Relaxed surfaces of Zr5GeSc2Se14 (P-1)

Miller indices refer to the conventional cell with roughly a = 10.1 Å, b = 10.1 Å, c = 6.9 Å, alpha = 84.0°, beta = 77.9°, gamma = 120.0°. A slab's termination, or an adsorbate's site, needn't be the most stable one. Unless it was free, the lattice is the bulk crystal's, which may come from another functional.

A (001) slab (4 Ge, 8 Sc, 56 Se and 20 Zr atoms), relaxed in r2SCAN:
88
Lattice="10.1206 0 0 0.0237 17.5406 0 0 0 28.1544" pbc="T T F"
Ge 3.705 12.89 7.93
Se 2.936 14.995 9.149
Se 3.636 1.16 9.236
Se 7.228 2.482 9.224
Se 0.771 3.712 9.186
Se 4.373 5 9.213
Se 7.971 6.196 9.221
Se 1.505 7.519 9.238
Se 2.217 11.271 9.156
Se 5.848 12.48 9.17
Se 6.585 16.253 9.24
Se 0.118 17.47 9.238
Se 5.118 8.733 9.25
Se 8.734 9.978 9.285
Se 9.451 13.72 9.261
Sc 9.421 2.059 10.71
Zr 2.897 3.33 10.665
Sc 0.054 5.756 10.717
Zr 7.271 8.186 10.72
Zr 8.762 15.929 10.739
Zr 5.845 0.786 10.809
Zr 6.491 4.501 10.761
Zr 3.661 7.129 10.781
Sc 4.375 10.822 10.787
Zr 1.512 13.371 10.809
Sc 5.141 14.612 10.783
Zr 0.703 9.397 10.895
Zr 8.118 12.059 10.853
Zr 2.235 17.193 10.902
Se 8.001 0.368 12.326
Se 5.075 2.9 12.318
Se 8.725 4.13 12.343
Se 2.214 5.348 12.337
Se 5.823 6.649 12.335
Se 2.923 9.156 12.34
Se 0.093 11.655 12.347
Se 3.661 12.916 12.306
Se 0.788 15.413 12.337
Se 4.392 16.664 12.335
Se 1.49 1.676 12.354
Se 9.41 7.847 12.359
Se 6.555 10.429 12.367
Se 7.283 14.131 12.358
Ge 0.584 3.873 14.094
Ge 5.966 12.383 14.06
Se 5.762 0.843 15.817
Se 9.388 2.125 15.797
Se 2.89 3.341 15.849
Se 6.457 4.601 15.807
Se 10.116 5.827 15.788
Se 3.627 7.1 15.814
Se 7.261 8.409 15.795
Se 0.727 9.607 15.819
Se 4.337 10.908 15.818
Se 7.946 12.126 15.812
Se 1.476 13.356 15.837
Se 5.061 14.58 15.8
Se 8.67 15.889 15.829
Se 2.182 17.133 15.819
Zr 5.039 2.886 17.346
Zr 8.553 4.197 17.302
Zr 5.847 6.859 17.259
Zr 0.705 15.47 17.345
Zr 4.339 16.604 17.253
Zr 7.909 0.328 17.416
Sc 1.409 1.644 17.372
Sc 2.176 5.435 17.367
Zr 9.4 8.07 17.434
Zr 2.889 9.128 17.373
Sc 6.496 10.501 17.438
Zr 0.06 11.756 17.394
Sc 7.25 14.197 17.444
Zr 3.653 12.926 17.49
Se 10.086 0.003 18.914
Se 7.22 2.537 18.894
Se 7.937 6.278 18.869
Se 1.433 7.523 18.904
Se 5.046 8.737 18.917
Se 8.7 10.061 18.933
Se 2.177 11.256 18.941
Se 9.443 13.775 18.93
Se 2.914 15.096 18.918
Se 6.456 16.327 18.916
Se 3.615 1.262 19.005
Se 0.703 3.776 18.984
Se 4.333 4.986 18.998
Se 5.779 12.544 18.969
Ge 2.845 3.366 20.224

A (1-10) slab (2 Ge, 4 Sc, 28 Se and 10 Zr atoms), relaxed in r2SCAN with the first 21 atoms held:
44
Lattice="6.9409 0 0 -3.1722 9.6106 0 0 0 31.836" pbc="T T F"
Se 1.125 1.113 11.834
Se 2.641 7.72 12.502
Zr 4.845 6.174 12.874
Se 0.05 4.605 13.115
Se 4.78 1.553 13.732
Zr 0 0 14.043
Se -1.011 8.057 14.354
Se 3.718 5.006 14.971
Zr -1.076 3.437 15.212
Se 1.128 1.891 15.584
Se 2.644 8.498 16.252
Sc -2.105 6.907 16.546
Se 0.082 5.352 16.904
Se 4.789 2.32 17.465
Zr 0.054 0.814 17.798
Se -0.962 8.815 18.11
Ge 1.36 7.303 18.419
Se 3.681 5.79 18.727
Zr -1.103 4.182 19.04
Se 1.103 2.675 19.372
Se 2.638 9.254 19.933
Se 3.783 3.431 7.416
Se 1.009 0.467 8.014
Sc 5.848 2.017 8.133
Se 2.755 6.97 8.61
Zr 4.552 5.293 9.248
Ge 2.333 2.218 9.312
Se 0.032 3.925 9.375
Se 4.696 0.78 10.029
Zr 3.749 8.738 10.238
Se -1.037 7.202 10.537
Se 3.612 4.227 11.329
Sc 5.909 2.677 11.615
Sc -2.156 7.717 20.207
Se 0.119 6.165 20.544
Se 4.805 3.193 21.363
Zr 0.009 1.658 21.815
Se -0.998 9.57 21.833
Se 3.693 6.42 22.322
Zr -0.815 5.141 22.717
Se 1.075 3.504 23.219
Zr -2.214 8.294 23.657
Se 6.022 0.36 23.905
Se -0.487 6.73 24.743

A (1-31) slab (4 Ge, 8 Sc, 56 Se and 20 Zr atoms), relaxed in r2SCAN with the first 44 atoms held:
88
Lattice="11.0048 0 0 -3.4349 19.2718 0 0 0 23.4037" pbc="T T F"
Zr 0 0 10.326
Ge 5.502 0 10.326
Se -0.047 2.679 10.273
Sc 2.657 2.766 10.321
Se 2.637 5.474 10.306
Zr 5.345 5.491 10.271
Se 5.276 8.182 10.281
Se 7.917 10.94 10.286
Zr -0.437 10.998 10.254
Se -0.458 13.715 10.259
Se 4.933 13.798 10.345
Se 2.204 16.488 10.287
Sc 4.912 16.505 10.33
Se 4.854 19.228 10.253
Se 2.716 0.044 10.398
Se 5.366 2.784 10.364
Se 8.027 5.556 10.392
Se -0.347 8.332 10.365
Zr 8.007 8.274 10.397
Se 2.294 11.09 10.37
Zr 2.225 13.781 10.38
Se 7.617 16.593 10.378
Se 10.944 0.044 13.012
Se 2.6 2.816 13.04
Se 5.251 5.557 13.005
Se 7.919 8.279 13.025
Zr 2.307 11.092 13.024
Se 2.237 13.783 13.034
Se 4.879 16.54 13.039
Zr 7.529 16.598 13.006
Zr 2.621 0.109 13.133
Se 5.329 0.127 13.098
Sc 5.309 2.834 13.082
Se 8.014 2.922 13.131
Ge 2.464 5.601 13.078
Zr 7.966 5.601 13.078
Sc -0.381 8.367 13.074
Se 2.327 8.385 13.116
Se -0.401 11.074 13.058
Se 4.989 11.157 13.144
Se 7.619 13.933 13.117
Se -0.745 16.69 13.122
Se -0.323 5.644 13.151
Zr 4.969 13.875 13.15
Se 8.65 2.256 6.637
Se 2.913 7.84 6.737
Se -0.273 16.164 6.893
Se 7.961 13.411 7.009
Se 0.022 5.265 7.268
Se 5.337 10.81 7.26
Se 2.67 2.773 7.546
Se 4.891 16.536 7.518
Se 7.937 8.182 7.597
Se -0.347 11.038 7.626
Ge 5.525 13.308 7.642
Zr -0.008 2.707 7.702
Se 5.353 5.447 7.657
Zr 2.532 5.452 7.699
Zr 5.285 8.149 7.723
Sc 7.961 10.839 7.68
Se 2.265 13.726 7.687
Zr -0.418 13.783 7.705
Sc 2.188 16.47 7.688
Se -3.342 19.197 7.711
Se 2.246 19.16 7.68
Zr 4.902 19.189 7.677
Zr 5.435 0.148 15.705
Se 2.613 0.154 15.747
Zr 7.975 2.894 15.701
Zr -0.37 5.683 15.727
Se 2.285 5.713 15.723
Se 7.873 5.675 15.693
Sc 2.343 8.402 15.716
Se 2.266 11.147 15.717
Zr 4.949 11.09 15.699
Sc 7.576 14.034 15.723
Zr -0.754 16.724 15.68
Ge -0.993 11.564 15.762
Se 4.878 13.834 15.778
Se 7.599 16.69 15.807
Se 5.296 2.827 15.858
Se -0.36 8.337 15.885
Se 7.944 0.336 16.135
Se -0.806 14.063 16.144
Se 7.575 11.462 16.395
Se 4.804 8.709 16.511
Se 1.619 17.032 16.667
Se 10.321 3.344 16.766

A (-321) slab (4 Ge, 8 Sc, 56 Se and 20 Zr atoms), relaxed in r2SCAN with the first 44 atoms held:
88
Lattice="13.9513 0 0 -5.8613 15.2273 0 0 0 23.403" pbc="T T F"
Se 4.463 10.362 10.248
Zr 0 0 10.327
Se 5.784 1.686 10.277
Zr 3.148 2.104 10.278
Se 8.969 3.888 10.296
Sc 6.284 4.349 10.332
Se -1.873 6.043 10.265
Zr 9.441 6.584 10.292
Ge 4.045 7.614 10.327
Se 1.32 8.202 10.291
Sc 1.806 10.878 10.323
Se 7.605 12.584 10.301
Se -3.225 14.752 10.282
Se 11.315 0.476 10.373
Se 0.485 2.643 10.354
Se 3.627 4.865 10.407
Se 6.77 7.025 10.364
Zr -1.351 8.643 10.363
Se 9.963 9.184 10.39
Se -0.879 11.339 10.359
Zr 4.942 13.124 10.377
Se 2.306 13.541 10.378
Se 3.158 2.13 13.013
Zr 0.521 2.671 13.04
Se 6.352 4.29 13.039
Se 9.494 6.449 12.996
Se -1.315 8.671 13.049
Se 1.807 10.839 13.03
Se 4.954 13.001 13.025
Zr 2.318 13.418 13.026
Se -5.813 15.203 13.044
Sc 11.315 0.436 13.08
Se 11.801 3.112 13.112
Ge 9.076 3.701 13.076
Zr 3.68 4.731 13.111
Se 1.043 5.271 13.138
Sc 6.838 6.966 13.071
Se 4.153 7.426 13.107
Zr 9.974 9.211 13.125
Se 7.337 9.628 13.126
Zr -0.83 11.315 13.076
Se -3.467 11.79 13.121
Se -0.345 13.958 13.102
Se 8.658 0.953 13.155
Se 0.535 5.919 6.794
Se 6.871 10.265 6.77
Se 11.421 3.644 6.957
Se -0.756 14.399 7.029
Se 8.32 1.39 7.091
Se -3.768 12.252 7.199
Se 1.838 10.871 7.519
Se 3.181 2.22 7.627
Se 6.291 4.345 7.603
Se 9.389 6.553 7.622
Ge -1.289 12.003 7.632
Se 8.011 15.2 7.622
Zr 5.864 1.74 7.742
Zr 8.967 3.828 7.716
Zr -1.849 6.035 7.655
Se 3.942 7.785 7.67
Sc 1.264 8.225 7.687
Se -1.422 8.786 7.72
Zr 4.435 10.371 7.696
Zr 7.536 12.562 7.739
Se 4.917 13.104 7.7
Sc -3.284 14.824 7.669
Zr 8.686 0.944 15.707
Se 0.592 2.529 15.683
Sc 11.857 3.09 15.716
Se 9.18 3.529 15.733
Zr 1.019 5.28 15.748
Zr 4.155 7.486 15.687
Zr 7.257 9.574 15.661
Sc -3.408 11.718 15.734
Se 2.343 13.438 15.703
Zr -0.276 13.98 15.664
Se 3.732 4.761 15.781
Se 6.831 6.969 15.8
Se 9.941 9.094 15.776
Se -0.751 11.342 15.781
Ge -5.403 14.539 15.771
Se 11.284 0.443 15.884
Se -2.923 14.289 16.204
Se 4.801 9.924 16.312
Se 1.7 7.67 16.446
Se 8.016 12.142 16.374
Se 6.25 1.049 16.633
Se -1.365 5.395 16.609

A (010) slab (2 Ge, 4 Sc, 28 Se and 10 Zr atoms), relaxed in r2SCAN with the first 18 atoms held:
44
Lattice="6.9409 0 0 2.1233 9.8943 0 0 0 30.7986" pbc="T T F"
Se 0.962 0.514 12.343
Se 5.333 5.483 12.378
Sc 4.239 7.959 12.373
Se 2.044 4.002 13.54
Zr 3.118 1.541 13.62
Se 6.427 9.001 13.581
Zr 4.248 5.053 14.734
Se 5.324 2.538 14.798
Se 3.122 7.452 14.789
Se 2.07 1.017 16.001
Se 6.395 5.998 16.009
Zr 5.268 8.397 16.065
Zr 4.275 2.014 17.179
Se 3.09 4.449 17.217
Se 7.472 9.448 17.258
Sc 5.277 5.491 18.426
Se 4.183 7.967 18.421
Se 6.432 3.041 18.456
Se 1.694 6.325 6.902
Se 2.903 1.643 7.275
Zr 2.374 4.017 7.821
Se 8.934 9.785 8.653
Zr 3.061 7.394 8.845
Se 4.47 4.994 8.903
Sc 2.094 0.989 9.724
Se 1.036 3.536 9.93
Se 5.299 8.418 9.851
Ge 7.947 9.412 10.95
Se 1.96 6.92 11.122
Se 4.272 1.96 11.171
Zr 3.26 4.352 11.237
Se 3.121 1.596 19.628
Zr 6.257 9.097 19.562
Se 7.557 6.529 19.677
Ge 1.57 4.038 19.848
Se 6.358 0.02 20.869
Se 4.218 5.032 20.947
Sc 5.3 2.566 21.075
Se 5.047 8.456 21.895
Zr 6.456 6.056 21.954
Se 7.524 3.664 22.145
Zr 7.143 9.432 22.978
Se 4.49 1.912 23.524
Se 7.823 7.125 23.897

A (1-20) slab (3 Ge, 6 Sc, 42 Se and 15 Zr atoms), relaxed in r2SCAN with the first 28 atoms held:
66
Lattice="6.9409 0 0 1.6453 16.7026 0 0 0 30.4509" pbc="T T F"
Se 4.789 0.183 12.18
Sc 2.701 11.8 12.37
Se 5.93 6.7 12.536
Se 7.455 13.312 12.879
Zr 3.769 8.186 13.085
Se 7.023 3.059 13.29
Se 1.607 9.672 13.634
Sc 4.836 4.571 13.8
Se 2.748 16.188 13.99
Se 2.644 6.08 14.383
Zr 5.838 0.943 14.496
Se 3.819 12.594 14.707
Se 3.681 2.477 15.073
Zr 1.673 14.056 15.325
Se 4.896 8.989 15.388
Ge 1.36 3.927 15.603
Se 6.409 15.568 15.817
Zr 2.693 10.501 15.881
Se 5.979 5.377 16.132
Se 7.487 11.963 16.498
Zr 3.823 6.911 16.709
Se 7.017 1.774 16.822
Se 1.617 8.369 17.216
Sc 4.825 3.283 17.405
Se 2.758 14.886 17.571
Se 2.638 4.796 17.915
Zr 7.537 16.371 18.121
Se 3.851 11.245 18.326
Se 3.235 15.009 7.03
Se 4.876 11.511 8.207
Se 5.109 1.514 8.288
Zr 1.648 16.46 8.345
Se 5.235 7.707 8.4
Sc 2.847 13.143 8.83
Se 7.44 14.478 9.436
Zr 3.818 9.452 9.607
Se 6.965 4.502 9.652
Se 1.624 10.974 9.896
Zr 4.941 5.939 10.31
Ge 5.986 12.279 10.336
Se 1.176 0.734 10.383
Zr 5.882 2.409 10.619
Se 2.616 7.394 10.847
Se 3.9 13.877 11.101
Se 3.737 3.8 11.342
Se 4.975 10.252 11.791
Zr 1.613 15.408 11.783
Se 3.64 1.136 18.601
Sc 1.714 12.733 18.771
Se 4.893 7.562 19.077
Se 6.36 14.297 19.355
Zr 2.751 9.036 19.63
Se 5.866 4.035 19.81
Se 7.454 10.665 20.074
Zr 3.561 5.409 20.239
Se 6.963 0.483 20.419
Zr 4.612 1.906 20.841
Se 1.79 7.102 21.034
Ge 5.09 11.981 20.966
Se 2.804 13.709 21.165
Zr 7.377 15.092 21.553
Se 2.839 3.521 21.804
Se 3.775 10.079 22.015
Sc 1.673 11.64 22.123
Se 4.147 0.043 22.64
Se 6.549 12.944 23.01

A (211) slab (4 Ge, 8 Sc, 56 Se and 20 Zr atoms), relaxed in r2SCAN with the first 36 atoms held:
88
Lattice="11.673 0 0 -1.3485 15.3081 0 0 0 27.2884" pbc="T T F"
Se 9.381 6.626 11.547
Se 4.007 11.002 11.548
Se 7.139 13.173 11.548
Se 11.65 0.092 11.569
Se 3.124 2.276 11.578
Se 6.204 4.429 11.585
Se 0.841 8.842 11.58
Zr 5.702 1.901 12.416
Zr 8.877 4.166 12.396
Sc 0.266 6.32 12.386
Sc 3.408 8.508 12.415
Zr 6.47 10.663 12.405
Zr 9.645 12.928 12.386
Zr 1.163 15.068 12.401
Se 2.833 5.987 13.222
Se 9.143 10.399 13.216
Se 0.551 12.552 13.223
Se 3.697 14.736 13.232
Se 8.208 1.656 13.253
Se -0.333 3.827 13.253
Se 5.966 8.203 13.254
Ge 0.085 9.926 14.034
Se 1.852 0.716 14.815
Se 4.984 2.888 14.815
Se 8.147 5.115 14.836
Se -0.38 7.299 14.845
Se 5.878 11.649 14.814
Se 9.011 13.864 14.847
Se 2.701 9.452 14.852
Zr 4.315 0.378 15.672
Zr 7.49 2.642 15.653
Zr 10.681 4.783 15.668
Zr 2.199 6.924 15.683
Zr 5.374 9.188 15.663
Sc 8.436 11.343 15.653
Sc -0.095 13.531 15.682
Ge 5.964 14.81 7.747
Se 1.414 1.168 7.827
Se 7.761 5.665 7.893
Se 10.861 7.892 7.942
Se 2.384 10.073 7.907
Se 5.474 12.329 7.917
Se 8.437 14.49 7.979
Se 4.372 3.739 8.258
Sc 3.632 1.349 9.169
Sc 6.929 3.627 9.209
Zr 9.932 5.776 9.181
Zr 1.386 8.024 9.204
Zr 4.55 10.063 9.248
Zr -0.707 14.547 9.248
Zr 7.77 12.26 9.268
Se 6.312 0.953 9.744
Se 0.994 5.417 9.85
Se 4.06 7.554 9.898
Se 7.177 9.739 9.876
Se 10.332 11.96 9.851
Se 9.496 3.22 9.961
Se 1.771 14.088 9.967
Ge 3.613 4.765 10.402
Se 6.984 0.054 16.377
Se 10.117 2.237 16.38
Se 1.614 4.366 16.38
Se 4.784 6.587 16.394
Se -0.636 10.936 16.42
Se 2.502 13.15 16.432
Se 7.885 8.783 16.454
Ge 8.183 15.018 17.672
Se 3.687 1.284 18.03
Se 10.141 5.727 18.048
Se 4.673 10.062 18.05
Se 6.923 3.473 18.088
Se 1.577 7.839 18.098
Se 7.823 12.279 18.121
Se -0.786 14.398 18.149
Sc 6.303 0.93 18.758
Sc 9.543 3.174 18.776
Zr 1.053 5.17 18.793
Zr 4.168 7.399 18.777
Zr 7.268 9.643 18.82
Zr 10.474 11.768 18.812
Zr 1.945 14.002 18.821
Se 8.808 0.753 19.766
Se 3.349 5.307 19.994
Se 0.108 3.208 20.065
Se 6.359 7.653 20.139
Se 9.501 9.778 20.108
Se 1.014 11.917 20.066
Se 4.1 14.188 20.093
